Relaxed crystal structures

Na2CdSe2 (Pbcn), relaxed in r2SCAN+rVV10:
{"group": "Pbcn", "cell": {"a": 10.798, "b": 7.021, "c": 6.957}, "sites": [["Na", "8d", 0.1398, 0.1225, 0.0897], ["Cd", "4c", 0, 0.5272, 0.25], ["Se", "8d", 0.1161, 0.2727, 0.4835]]}

Na2CdSe2 (Ibam), relaxed in r2SCAN:
{"group": "Ibam", "cell": {"a": 7.146, "b": 11.392, "c": 6.46}, "sites": [["Cd", "4a", 0, 0, 0.25], ["Se", "8j", 0.2332, 0.1177, 0], ["Na", "8j", 0.1412, 0.3631, 0]]}

Na2CaSe2 (Pbcn), relaxed in r2SCAN+rVV10:
{"group": "Pbcn", "cell": {"a": 10.228, "b": 7.32, "c": 7.505}, "sites": [["Na", "8d", 0.1419, 0.096, 0.1143], ["Ca", "4c", 0, 0.5379, 0.25], ["Se", "8d", 0.1183, 0.2639, 0.4695]]}

Na2MgSe2 (Pbcn), relaxed in r2SCAN+rVV10:
{"group": "Pbcn", "cell": {"a": 10.921, "b": 6.993, "c": 6.664}, "sites": [["Na", "8d", 0.1435, 0.1186, 0.084], ["Mg", "4c", 0, 0.5173, 0.25], ["Se", "8d", 0.1111, 0.2794, 0.4885]]}

Na2CdSe2 (P-4m2), relaxed in r2SCAN+rVV10:
{"group": "P-4m2", "cell": {"a": 4.498, "c": 6.528}, "sites": [["Cd", "1a", 0, 0, 0], ["Na", "1c", 0.5, 0.5, 0.5], ["Na", "1d", 0, 0, 0.5], ["Se", "2g", 0, 0.5, 0.2326]]}

Na2CdSe2 (P21/c), relaxed in r2SCAN+rVV10:
{"group": "P2_1/c", "cell": {"a": 6.997, "b": 9.174, "c": 7.777, "beta": 90.39}, "sites": [["Cd", "4e", 0.6365, 0.8661, 0.0805], ["Na", "4e", 0.6559, 0.3819, 0.0822], ["Na", "4e", 0.0004, 0.8775, 0.7537], ["Se", "4e", 0.2486, 0.8865, 0.069], ["Se", "4e", 0.2324, 0.363, 0.095]]}

Na2MgSe2 (P21/c), relaxed in r2SCAN+rVV10:
{"group": "P2_1/c", "cell": {"a": 6.955, "b": 9.128, "c": 7.636, "beta": 90.97}, "sites": [["Mg", "4e", 0.6365, 0.8681, 0.0776], ["Na", "4e", 0.6627, 0.3854, 0.0788], ["Na", "4e", 0.0024, 0.8802, 0.75], ["Se", "4e", 0.2603, 0.8901, 0.0639], ["Se", "4e", 0.2394, 0.355, 0.0993]]}
